Relaxed point defects in SiTeS (P-1)

Each is one defect in a periodic cell, named by the atoms that it adds and removes. Nearby atoms may have rearranged, and its site needn't be the most stable one. Unless it was free, the lattice is the bulk crystal's, which may come from another functional.

One S vacancy (S15Si16Te16), relaxed in r2SCAN+rVV10:
47
Lattice="-7.6647 8.1064 0.1519 7.9636 8.3999 -0.3782 6.1364 0.2665 -11.0998" pbc="T T T"
Si 7.093 9.644 -11.202
S 7.178 7.733 -10.221
S -0.594 7.43 -10.109
S 7.268 2.975 -10.043
S 7.192 11.443 -10.045
Te 11.204 7.784 -9.936
Te 3.26 7.582 -9.684
Te 3.321 3.344 -9.462
Te 3.24 11.891 -8.975
Si 5.669 3.078 -8.586
Si 5.691 11.504 -8.466
Si 3.678 5.539 -8.274
Si 3.835 14.149 -7.945
Te 6.029 5.272 -7.397
Te 6.232 13.66 -7.278
Te 6.154 9.41 -7.164
S 10.188 9.329 -6.952
Te -1.545 9.221 -6.939
S 2.104 5.579 -6.787
S 2.259 9.216 -6.553
Si 2.806 15.413 -6.055
Si 2.331 7.311 -5.568
Si 4.182 9.402 -5.637
Si -3.557 9.278 -5.442
Te 8.308 7.302 -4.838
S 4.261 7.495 -4.652
S 4.242 2.935 -4.414
S -3.439 7.393 -4.424
S 4.394 11.134 -4.416
Te 0.322 7.433 -4.088
Te 0.46 11.357 -4.063
Te 0.283 3.203 -3.909
Si 2.611 2.958 -2.986
Si 2.743 11.192 -3.028
Si 0.757 13.585 -2.946
Si 0.597 5.382 -2.672
Te 3.011 13.393 -1.847
Te 2.916 5.127 -1.734
S -0.957 13.761 -1.622
Te -4.741 8.982 -1.469
Te 3.032 9.221 -1.509
S 6.967 9.212 -1.497
S -1.037 5.488 -1.253
S -0.941 9.158 -1.067
Si 6.976 7.323 -0.47
Si 0.904 0.966 -0.148
Si -0.864 7.257 -0.074

One S vacancy (S15Si16Te16), relaxed in HSE06:
47
Lattice="-7.6647 8.1064 0.1519 7.9636 8.3999 -0.3782 6.1364 0.2665 -11.0998" pbc="T T T"
Si 7.078 9.645 -11.194
S 7.172 7.74 -10.222
S -0.599 7.444 -10.105
S 7.25 2.974 -10.03
Te 11.216 7.783 -9.952
S 7.167 11.428 -10.027
Te 3.286 7.558 -9.693
Te 3.332 3.35 -9.452
Te 3.242 11.895 -8.931
Si 5.659 3.079 -8.578
Si 5.675 11.511 -8.451
Si 3.688 5.535 -8.279
Si 3.836 14.155 -7.969
Te 6.021 5.268 -7.416
Te 6.202 13.667 -7.279
Te 6.138 9.434 -7.15
S 10.197 9.319 -6.961
Te -1.579 9.231 -6.932
S 2.122 5.586 -6.797
S 2.269 9.209 -6.549
Si 2.819 15.408 -6.078
Si 2.345 7.307 -5.575
Si 4.178 9.406 -5.627
Si -3.569 9.281 -5.436
Te 8.338 7.277 -4.878
S 4.26 7.504 -4.652
S 4.229 2.917 -4.388
S -3.438 7.39 -4.448
S 4.391 11.124 -4.4
Te 0.345 7.42 -4.106
Te 0.478 11.358 -4.053
Te 0.293 3.225 -3.893
Si 2.6 2.955 -2.97
Si 2.741 11.193 -3.02
Si 0.772 13.59 -2.968
Si 0.609 5.391 -2.677
Te 2.999 13.391 -1.86
Te 2.903 5.114 -1.733
S -0.926 13.772 -1.638
Te -4.769 8.992 -1.452
Te 3.005 9.242 -1.492
S 6.966 9.203 -1.485
S -1.027 5.496 -1.273
S -0.933 9.139 -1.076
Si 6.985 7.317 -0.47
Si 0.892 0.975 -0.136
Si -0.854 7.247 -0.083
